Relaxed structures from a DFT study of the (43-72) twin boundary in hcp Ru

They can include metastable forms and reference structures, such as a clean host or a free molecule. Learned potentials proposed many of the starting structures, and made any amorphous part.

One form of the boundary (Ru126), relaxed in r2SCAN:
126
Lattice="8.3278 0 0 -2.607 8.5549 0 0 0 24.4897" pbc="T T T"
Ru 4.834 1.823 0.22
Ru 0.688 6.938 0.42
Ru 0.454 4.305 0.651
Ru 7.237 0.868 0.769
Ru 4.415 6.803 1.002
Ru 2.861 3.347 1.108
Ru 2.658 0.743 1.353
Ru -1.508 5.827 1.438
Ru 6.609 3.201 1.813
Ru 2.452 8.314 1.921
Ru 2.224 5.701 2.177
Ru 0.658 2.256 2.272
Ru -2.164 8.197 2.482
Ru 4.654 4.753 2.623
Ru 4.418 2.106 2.797
Ru 0.256 7.204 3.061
Ru 0.028 4.593 3.28
Ru 6.803 1.15 3.51
Ru 3.953 7.114 3.652
Ru 2.407 3.658 3.755
Ru 2.231 1.056 3.94
Ru 6.401 6.125 3.995
Ru 6.271 3.535 4.587
Ru 2.011 8.508 4.648
Ru 0.282 2.545 5.041
Ru 4.066 5.043 5.142
Ru 1.619 5.948 5.06
Ru -2.518 8.48 5.101
Ru 4.094 2.407 5.242
Ru 6.077 6.204 6.313
Ru 2.042 1.064 6.364
Ru 3.686 7.254 6.445
Ru 6.558 1.348 6.476
Ru 2.237 3.707 6.458
Ru -0.226 4.614 6.779
Ru 0.025 7.234 7.152
Ru 4.18 2.222 7.552
Ru 4.383 4.864 7.627
Ru -2.413 8.305 7.719
Ru 0.413 2.351 7.902
Ru 1.967 5.79 7.995
Ru 2.223 8.398 8.307
Ru 6.372 3.29 8.409
Ru -1.698 5.914 8.741
Ru 2.424 0.826 8.882
Ru 2.606 3.45 9.136
Ru 4.177 6.899 9.207
Ru 6.998 0.942 9.425
Ru 0.225 4.384 9.542
Ru 0.455 7.018 9.793
Ru 4.6 1.912 10.049
Ru 4.826 4.532 10.247
Ru -1.957 7.984 10.363
Ru 0.862 2.049 10.585
Ru 2.414 5.497 10.695
Ru 2.642 8.114 10.952
Ru 6.789 3.013 11.066
Ru -1.309 5.632 11.371
Ru 2.837 0.529 11.501
Ru 3.064 3.153 11.771
Ru 4.613 6.592 11.856
Ru 7.442 0.656 12.083
Ru 0.654 4.114 12.223
Ru 0.887 6.732 12.465
Ru 5.033 1.617 12.665
Ru 5.267 4.25 12.895
Ru -1.517 7.686 13.014
Ru 1.306 1.752 13.247
Ru 2.86 5.208 13.353
Ru 3.063 7.812 13.598
Ru 7.229 2.728 13.683
Ru -0.888 5.354 14.058
Ru 3.269 0.24 14.166
Ru 3.497 2.854 14.422
Ru 5.063 6.298 14.517
Ru 7.885 0.357 14.727
Ru 1.066 3.802 14.868
Ru 1.302 6.448 15.042
Ru 5.465 1.351 15.305
Ru 5.693 3.962 15.525
Ru -1.082 7.404 15.755
Ru 1.767 1.441 15.897
Ru 3.314 4.897 16
Ru -0.681 2.43 16.24
Ru 3.49 7.499 16.184
Ru -0.55 5.02 16.831
Ru 3.71 0.047 16.893
Ru 8.239 0.075 17.346
Ru 4.102 2.607 17.305
Ru 5.439 6.01 17.285
Ru 1.655 3.512 17.387
Ru 1.627 6.148 17.487
Ru -0.356 2.351 18.558
Ru 3.679 7.491 18.609
Ru 2.035 1.301 18.69
Ru 3.484 4.848 18.702
Ru -0.838 7.207 18.721
Ru 5.947 3.941 19.024
Ru 5.696 1.32 19.396
Ru 1.541 6.333 19.797
Ru 1.338 3.69 19.872
Ru 8.134 0.25 19.964
Ru 5.308 6.204 20.147
Ru 3.754 2.765 20.24
Ru 3.498 0.156 20.552
Ru -0.652 5.265 20.654
Ru 7.419 2.641 20.986
Ru 3.297 7.729 21.127
Ru 3.115 5.104 21.381
Ru 1.544 1.655 21.451
Ru -1.277 7.613 21.67
Ru 5.496 4.171 21.787
Ru 5.266 1.537 22.038
Ru 1.121 6.643 22.294
Ru 0.895 4.023 22.491
Ru 7.678 0.57 22.608
Ru 4.859 6.506 22.829
Ru 3.307 3.058 22.94
Ru 3.079 0.441 23.197
Ru -1.068 5.542 23.311
Ru 7.029 2.923 23.616
Ru 2.883 8.026 23.746
Ru 2.657 5.402 24.016
Ru 1.108 1.963 24.101
Ru -1.721 7.899 24.328
Ru 5.066 4.441 24.468

One form of the boundary (Ru128), relaxed in r2SCAN:
128
Lattice="8.3278 0 0 -2.607 8.5549 0 0 0 24.8698" pbc="T T T"
Ru -1.602 7.76 0.119
Ru 5.19 4.324 0.241
Ru 4.954 1.694 0.541
Ru 0.819 6.801 0.64
Ru 0.585 4.18 0.916
Ru 7.372 0.734 1.053
Ru 4.536 6.661 1.288
Ru 2.984 3.231 1.399
Ru 2.762 0.617 1.628
Ru -1.384 5.699 1.763
Ru 6.712 3.087 2.078
Ru 2.566 8.181 2.2
Ru 2.343 5.561 2.45
Ru 0.78 2.126 2.562
Ru -2.047 8.062 2.781
Ru 4.748 4.6 2.907
Ru 4.526 1.982 3.126
Ru 0.383 7.085 3.211
Ru 0.153 4.446 3.622
Ru 6.925 1.022 3.734
Ru 4.097 6.972 3.946
Ru 2.538 3.522 4.042
Ru 2.341 0.921 4.241
Ru -1.812 5.973 4.379
Ru 6.309 3.374 4.762
Ru 2.144 8.444 4.845
Ru 1.891 5.827 5.136
Ru 0.345 2.415 5.301
Ru 4.302 4.927 5.538
Ru -2.531 8.376 5.456
Ru 4.107 2.295 5.644
Ru -0.095 7.366 5.679
Ru -0.245 4.712 6.367
Ru 6.503 1.351 6.743
Ru 2 1.139 6.801
Ru 2.212 3.772 6.8
Ru 6.02 6.244 6.843
Ru 3.621 7.263 6.789
Ru 4.089 2.34 7.972
Ru -0.169 7.386 7.963
Ru 4.244 4.969 8.087
Ru 0.284 2.54 8.219
Ru -2.564 8.445 8.155
Ru 1.833 5.872 8.482
Ru 2.111 8.497 8.744
Ru 6.277 3.431 8.827
Ru 6.437 6.048 9.273
Ru 2.3 0.968 9.355
Ru 2.484 3.576 9.56
Ru 4.025 7.023 9.649
Ru 6.888 1.075 9.885
Ru 0.108 4.518 10.037
Ru 0.351 7.135 10.403
Ru 4.495 2.046 10.47
Ru 4.694 4.655 10.713
Ru -2.093 8.127 10.839
Ru 0.735 2.175 11.034
Ru 2.294 5.61 11.164
Ru 2.517 8.246 11.405
Ru 6.665 3.146 11.533
Ru -1.435 5.754 11.868
Ru 2.717 0.67 11.977
Ru 2.939 3.279 12.206
Ru 4.488 6.726 12.318
Ru 7.323 0.795 12.554
Ru 0.531 4.231 12.675
Ru 0.767 6.861 12.976
Ru 4.902 1.754 13.075
Ru 5.136 4.375 13.351
Ru -1.651 7.821 13.488
Ru 1.185 1.894 13.723
Ru 2.737 5.324 13.834
Ru 2.959 7.938 14.063
Ru 7.105 2.856 14.197
Ru -0.991 5.468 14.512
Ru 3.155 0.373 14.635
Ru 3.378 2.994 14.885
Ru 4.94 6.428 14.997
Ru 7.768 0.493 15.216
Ru 0.973 3.955 15.342
Ru 5.338 1.47 15.646
Ru 1.195 6.572 15.561
Ru 5.567 4.109 16.057
Ru -1.205 7.533 16.169
Ru 1.624 1.583 16.381
Ru 3.183 5.033 16.477
Ru 3.38 7.634 16.676
Ru 7.533 2.582 16.814
Ru -0.588 5.181 17.197
Ru 3.577 0.111 17.28
Ru 3.829 2.728 17.571
Ru 5.376 6.14 17.736
Ru 8.252 0.179 17.891
Ru 1.419 3.628 17.973
Ru 5.816 1.189 18.114
Ru 1.614 6.26 18.079
Ru 5.966 3.843 18.802
Ru 2.099 1.291 19.224
Ru 3.509 4.783 19.235
Ru -0.782 7.204 19.178
Ru 3.721 7.416 19.236
Ru -0.299 2.311 19.278
Ru 5.89 1.169 20.398
Ru 1.631 6.215 20.407
Ru 1.477 3.586 20.522
Ru 8.285 0.11 20.59
Ru 5.436 6.015 20.654
Ru 3.887 2.683 20.917
Ru 3.61 0.058 21.179
Ru -0.556 5.123 21.262
Ru -0.716 2.506 21.708
Ru 3.42 7.587 21.79
Ru 3.237 4.978 21.995
Ru 1.696 1.532 22.084
Ru -1.167 7.48 22.32
Ru 5.613 4.037 22.472
Ru 5.37 1.42 22.838
Ru 1.226 6.509 22.905
Ru 1.026 3.9 23.148
Ru 7.814 0.428 23.274
Ru 4.985 6.38 23.469
Ru 3.426 2.945 23.599
Ru 3.204 0.308 23.84
Ru -0.945 5.409 23.967
Ru 7.156 2.801 24.303
Ru 3.004 7.884 24.412
Ru 2.782 5.276 24.641
Ru 1.233 1.829 24.753

One form of the boundary (Ru128), relaxed in r2SCAN:
128
Lattice="8.3278 0 0 -2.607 8.5549 0 0 0 24.8346" pbc="T T T"
Ru 6.652 4.653 0.135
Ru 5.115 1.213 0.259
Ru 2.275 7.165 0.531
Ru 0.738 3.69 0.617
Ru 0.51 1.077 0.884
Ru 4.683 6.189 1.026
Ru 4.471 3.545 1.252
Ru 2.915 0.114 1.389
Ru 0.091 6.052 1.654
Ru 6.867 2.589 1.795
Ru 6.655 0.004 2.033
Ru 2.483 5.088 2.105
Ru 2.279 2.457 2.383
Ru -1.891 7.565 2.524
Ru 6.259 4.969 2.774
Ru 4.689 1.487 2.954
Ru 1.865 7.473 3.178
Ru 0.299 3.95 3.262
Ru 0.062 1.35 3.595
Ru 4.22 6.517 3.606
Ru 4.069 3.936 3.803
Ru 2.419 0.374 3.973
Ru -0.315 6.338 4.265
Ru 6.421 2.87 4.447
Ru 2.098 5.397 4.71
Ru 6.241 0.204 4.82
Ru 1.926 2.742 4.988
Ru -2.246 7.73 5.17
Ru 5.694 5.278 5.311
Ru 3.982 0.769 5.738
Ru -0.136 4.269 5.784
Ru 4.386 3.297 6.209
Ru 0.316 1.266 6.355
Ru 2.125 7.005 6.74
Ru 2.052 4.309 6.906
Ru 6.288 1.85 7.006
Ru -0.356 7.916 7.17
Ru 6.441 4.422 7.463
Ru 2.573 1.919 7.637
Ru 4.136 5.453 7.754
Ru 4.333 8.041 7.845
Ru 0.184 3.035 8.216
Ru 0.363 5.634 8.336
Ru 4.559 0.476 8.459
Ru 4.759 3.044 8.833
Ru 6.294 6.556 8.904
Ru 0.805 0.596 9.067
Ru 2.381 4.069 9.352
Ru 2.574 6.707 9.451
Ru 6.747 1.522 9.611
Ru 6.944 4.18 9.981
Ru 0.158 7.653 9.976
Ru 2.995 1.678 10.272
Ru 4.55 5.172 10.396
Ru 4.76 7.776 10.631
Ru 0.601 2.664 10.792
Ru 0.809 5.302 11.005
Ru 4.968 0.172 11.131
Ru 5.188 2.786 11.422
Ru -1.601 6.267 11.511
Ru 1.245 0.317 11.774
Ru 2.783 3.751 11.931
Ru 3.011 6.389 12.144
Ru 7.163 1.271 12.286
Ru -0.931 3.902 12.552
Ru 0.606 7.342 12.676
Ru 3.446 1.39 12.948
Ru 4.983 4.864 13.035
Ru 5.211 7.478 13.301
Ru 1.038 2.366 13.444
Ru 1.25 5.01 13.669
Ru 2.806 8.441 13.806
Ru 5.63 2.502 14.071
Ru -1.146 5.966 14.212
Ru 3.238 3.467 14.522
Ru -0.934 8.551 14.45
Ru 3.442 6.098 14.8
Ru 7.612 0.99 14.941
Ru -0.538 3.586 15.191
Ru 1.032 7.068 15.371
Ru 3.856 1.082 15.595
Ru 5.422 4.604 15.679
Ru 1.501 2.038 16.023
Ru 5.658 7.205 16.012
Ru 1.651 4.619 16.22
Ru 3.302 8.181 16.39
Ru 6.036 2.216 16.683
Ru -0.7 5.685 16.864
Ru 3.623 3.157 17.127
Ru -0.521 8.351 17.237
Ru 3.794 5.813 17.406
Ru 7.966 0.825 17.587
Ru 0.027 3.277 17.728
Ru 5.857 4.286 18.201
Ru 1.739 7.785 18.155
Ru 1.335 5.258 18.626
Ru 5.405 7.288 18.773
Ru 3.596 1.55 19.157
Ru 3.669 4.246 19.323
Ru -0.567 6.705 19.423
Ru 6.077 0.639 19.588
Ru -0.72 4.133 19.88
Ru 3.148 6.636 20.055
Ru 1.585 3.102 20.171
Ru 1.388 0.514 20.262
Ru 5.537 5.52 20.633
Ru 5.358 2.921 20.753
Ru 1.162 8.079 20.877
Ru -0.573 1.999 21.321
Ru 0.962 5.511 21.251
Ru 4.916 7.959 21.484
Ru 3.34 4.486 21.77
Ru 3.147 1.848 21.868
Ru -1.026 7.033 22.029
Ru 5.563 0.901 22.393
Ru -1.223 4.375 22.398
Ru 2.726 6.877 22.69
Ru 1.171 3.383 22.813
Ru 0.96 0.779 23.048
Ru 5.12 5.891 23.209
Ru 4.912 3.253 23.422
Ru 0.753 8.383 23.548
Ru 0.533 5.769 23.839
Ru 7.322 2.288 23.928
Ru 4.476 8.238 24.191
Ru 2.938 4.804 24.348
Ru 2.71 2.166 24.562
Ru -1.442 7.284 24.703

The cleaved cell (Ru126), relaxed in r2SCAN:
126
Lattice="8.3278 0 0 -2.607 8.5549 0 0 0 37.4897" pbc="T T F"
Ru 6.156 6.222 6.91
Ru 1.985 1.11 7.014
Ru 2.217 3.743 7.231
Ru 3.73 7.13 7.341
Ru 6.537 1.248 7.609
Ru -0.207 4.723 7.707
Ru 0.006 7.321 7.939
Ru 4.107 2.204 8.051
Ru 4.393 4.812 8.249
Ru -2.392 8.262 8.377
Ru 0.419 2.318 8.611
Ru 1.97 5.816 8.758
Ru 2.195 8.4 9.013
Ru 6.386 3.334 9.149
Ru -1.742 5.931 9.411
Ru 2.424 0.835 9.518
Ru 2.62 3.44 9.776
Ru 4.179 6.882 9.883
Ru 7.004 0.956 10.135
Ru 0.223 4.396 10.278
Ru 0.439 7.03 10.547
Ru 4.595 1.93 10.662
Ru 4.821 4.534 10.915
Ru -1.961 7.986 11.055
Ru 0.872 2.046 11.291
Ru 2.419 5.497 11.409
Ru 2.636 8.125 11.662
Ru 6.778 3.011 11.781
Ru -1.319 5.633 12.076
Ru 2.839 0.534 12.191
Ru 3.069 3.151 12.451
Ru 4.61 6.594 12.559
Ru 7.447 0.657 12.798
Ru 0.657 4.117 12.93
Ru 0.886 6.74 13.164
Ru 5.031 1.623 13.345
Ru 5.262 4.252 13.585
Ru -1.513 7.694 13.706
Ru 1.307 1.758 13.941
Ru 2.854 5.21 14.05
Ru 3.061 7.82 14.297
Ru 7.22 2.735 14.384
Ru -0.89 5.359 14.757
Ru 3.263 0.241 14.865
Ru 3.496 2.856 15.113
Ru 5.058 6.301 15.212
Ru 7.888 0.368 15.426
Ru 1.064 3.804 15.569
Ru 1.292 6.445 15.751
Ru 5.462 1.356 15.994
Ru 5.689 3.967 16.22
Ru -1.085 7.413 16.452
Ru 1.766 1.45 16.599
Ru 3.312 4.9 16.696
Ru -0.692 2.437 16.944
Ru 3.495 7.507 16.883
Ru -0.536 5.035 17.505
Ru 3.704 0.052 17.588
Ru 8.239 0.075 18.042
Ru 4.1 2.613 17.992
Ru 5.442 6.007 17.98
Ru 1.65 3.523 18.089
Ru 1.643 6.164 18.19
Ru -0.353 2.348 19.258
Ru 3.693 7.487 19.311
Ru 2.042 1.304 19.389
Ru 3.486 4.844 19.403
Ru -0.832 7.206 19.407
Ru 5.951 3.941 19.727
Ru 5.697 1.315 20.099
Ru 1.545 6.329 20.496
Ru 1.346 3.688 20.572
Ru 8.141 0.25 20.665
Ru 5.315 6.203 20.846
Ru 3.758 2.761 20.943
Ru 3.498 0.153 21.25
Ru -0.646 5.263 21.351
Ru 7.421 2.638 21.683
Ru 3.301 7.73 21.823
Ru 3.117 5.101 22.081
Ru 1.553 1.654 22.153
Ru -1.273 7.607 22.375
Ru 5.502 4.168 22.485
Ru 5.269 1.533 22.738
Ru 1.124 6.646 22.991
Ru 0.897 4.022 23.194
Ru 7.687 0.569 23.307
Ru 4.864 6.502 23.536
Ru 3.315 3.055 23.654
Ru 3.084 0.44 23.91
Ru -1.065 5.541 24.022
Ru 7.034 2.925 24.31
Ru 2.891 8.031 24.44
Ru 2.67 5.405 24.703
Ru 1.118 1.958 24.797
Ru -1.711 7.891 25.038
Ru 5.068 4.441 25.169
Ru 4.842 1.826 25.423
Ru 0.687 6.932 25.588
Ru 0.461 4.304 25.822
Ru 7.254 0.857 25.945
Ru 4.423 6.797 26.188
Ru 2.875 3.341 26.314
Ru 2.651 0.73 26.569
Ru -1.502 5.835 26.684
Ru 6.607 3.205 26.958
Ru 2.444 8.336 27.08
Ru 2.232 5.697 27.361
Ru 0.684 2.255 27.481
Ru -2.138 8.179 27.711
Ru 4.641 4.748 27.855
Ru 4.436 2.143 28.074
Ru 0.243 7.224 28.231
Ru 0.053 4.643 28.455
Ru 6.812 1.117 28.624
Ru 3.972 7.108 28.851
Ru 2.421 3.604 28.99
Ru 2.169 1.004 29.237
Ru 6.37 6.089 29.293
Ru 6.117 3.481 29.566
Ru 4.595 0.08 29.653
Ru 1.811 6.004 29.891
Ru 0.225 2.554 30.008
Ru -2.561 8.457 30.223
Ru 4.242 5.021 30.383
Ru 3.963 2.408 30.58

The cleaved cell (Ru126, net moment 1.2 μB), relaxed in r2SCAN:
126
Lattice="8.3278 0 0 -2.607 8.5549 0 0 0 37.4897" pbc="T T F"
Ru 1.984 1.099 6.628
Ru 2.262 3.712 6.821
Ru 3.793 7.148 6.987
Ru 6.572 1.246 7.199
Ru -0.171 4.696 7.32
Ru 4.134 2.172 7.641
Ru 0.005 7.327 7.554
Ru 4.392 4.781 7.913
Ru -2.413 8.248 7.968
Ru 0.442 2.295 8.216
Ru 1.988 5.799 8.349
Ru 2.225 8.361 8.586
Ru 6.4 3.333 8.751
Ru -1.737 5.912 8.985
Ru 2.458 0.84 9.131
Ru 2.658 3.439 9.349
Ru 4.209 6.868 9.496
Ru 7.032 0.946 9.724
Ru 0.247 4.39 9.856
Ru 0.463 7.024 10.125
Ru 4.628 1.898 10.25
Ru 4.845 4.524 10.516
Ru -1.933 7.974 10.64
Ru 0.897 2.034 10.889
Ru 2.442 5.485 11.01
Ru 2.659 8.108 11.263
Ru 6.803 3 11.379
Ru -1.296 5.622 11.641
Ru 2.863 0.521 11.786
Ru 3.091 3.135 12.045
Ru 4.635 6.582 12.157
Ru 7.468 0.644 12.388
Ru 0.678 4.108 12.522
Ru 0.91 6.728 12.76
Ru 5.057 1.612 12.938
Ru 5.289 4.239 13.181
Ru -1.491 7.678 13.291
Ru 1.335 1.746 13.533
Ru 2.88 5.197 13.641
Ru 3.085 7.809 13.889
Ru 7.247 2.722 13.976
Ru -0.868 5.346 14.346
Ru 3.289 0.23 14.462
Ru 3.523 2.844 14.704
Ru 5.082 6.289 14.805
Ru 7.913 0.352 15.019
Ru 1.091 3.79 15.159
Ru 1.315 6.433 15.342
Ru 5.486 1.345 15.587
Ru 5.713 3.955 15.814
Ru -1.062 7.401 16.043
Ru 1.791 1.438 16.192
Ru 3.335 4.889 16.29
Ru -0.665 2.423 16.532
Ru 3.519 7.494 16.476
Ru -0.515 5.021 17.097
Ru 3.727 0.04 17.182
Ru 8.26 0.064 17.632
Ru 4.124 2.602 17.587
Ru 5.465 5.998 17.574
Ru 1.674 3.512 17.68
Ru 1.664 6.152 17.78
Ru -0.338 2.341 18.847
Ru 3.712 7.48 18.903
Ru 2.058 1.296 18.983
Ru 3.506 4.834 18.996
Ru -0.815 7.197 19.003
Ru 5.968 3.931 19.326
Ru 5.714 1.307 19.694
Ru 1.56 6.325 20.087
Ru 1.362 3.68 20.164
Ru 8.157 0.245 20.259
Ru 5.332 6.196 20.441
Ru 3.775 2.754 20.536
Ru 3.516 0.147 20.843
Ru -0.628 5.255 20.946
Ru 7.439 2.632 21.276
Ru 3.317 7.722 21.413
Ru 1.571 1.648 21.747
Ru 3.134 5.093 21.669
Ru -1.255 7.601 21.967
Ru 5.519 4.161 22.077
Ru 5.287 1.527 22.332
Ru 1.142 6.638 22.585
Ru 0.913 4.017 22.787
Ru 7.705 0.561 22.897
Ru 4.883 6.494 23.121
Ru 3.332 3.049 23.25
Ru 3.1 0.435 23.502
Ru -1.048 5.533 23.612
Ru 7.051 2.913 23.902
Ru 2.908 8.026 24.031
Ru 2.686 5.399 24.297
Ru 1.136 1.954 24.391
Ru -1.695 7.885 24.636
Ru 5.089 4.434 24.763
Ru 4.86 1.825 25.016
Ru 0.703 6.927 25.183
Ru 0.477 4.296 25.42
Ru 7.273 0.854 25.545
Ru 4.445 6.789 25.755
Ru 2.889 3.333 25.913
Ru 2.663 0.723 26.168
Ru -1.484 5.83 26.286
Ru 6.622 3.203 26.552
Ru 2.453 8.329 26.652
Ru 2.241 5.682 26.942
Ru 0.711 2.245 27.08
Ru -2.104 8.179 27.294
Ru 4.658 4.751 27.426
Ru 4.448 2.127 27.685
Ru 0.272 7.217 27.829
Ru 0.064 4.629 28.078
Ru 6.811 1.131 28.2
Ru 3.998 7.087 28.393
Ru 2.435 3.61 28.606
Ru 2.226 1.007 28.837
Ru 6.383 6.104 28.895
Ru 6.131 3.504 29.143
Ru 4.65 0.048 29.297
Ru 1.822 6 29.493
Ru 0.253 2.464 29.608
Ru 5.632 8.453 29.836
Ru 4.227 5.039 29.994
Ru 3.996 2.431 30.183
Ru 3.7 7.414 30.861
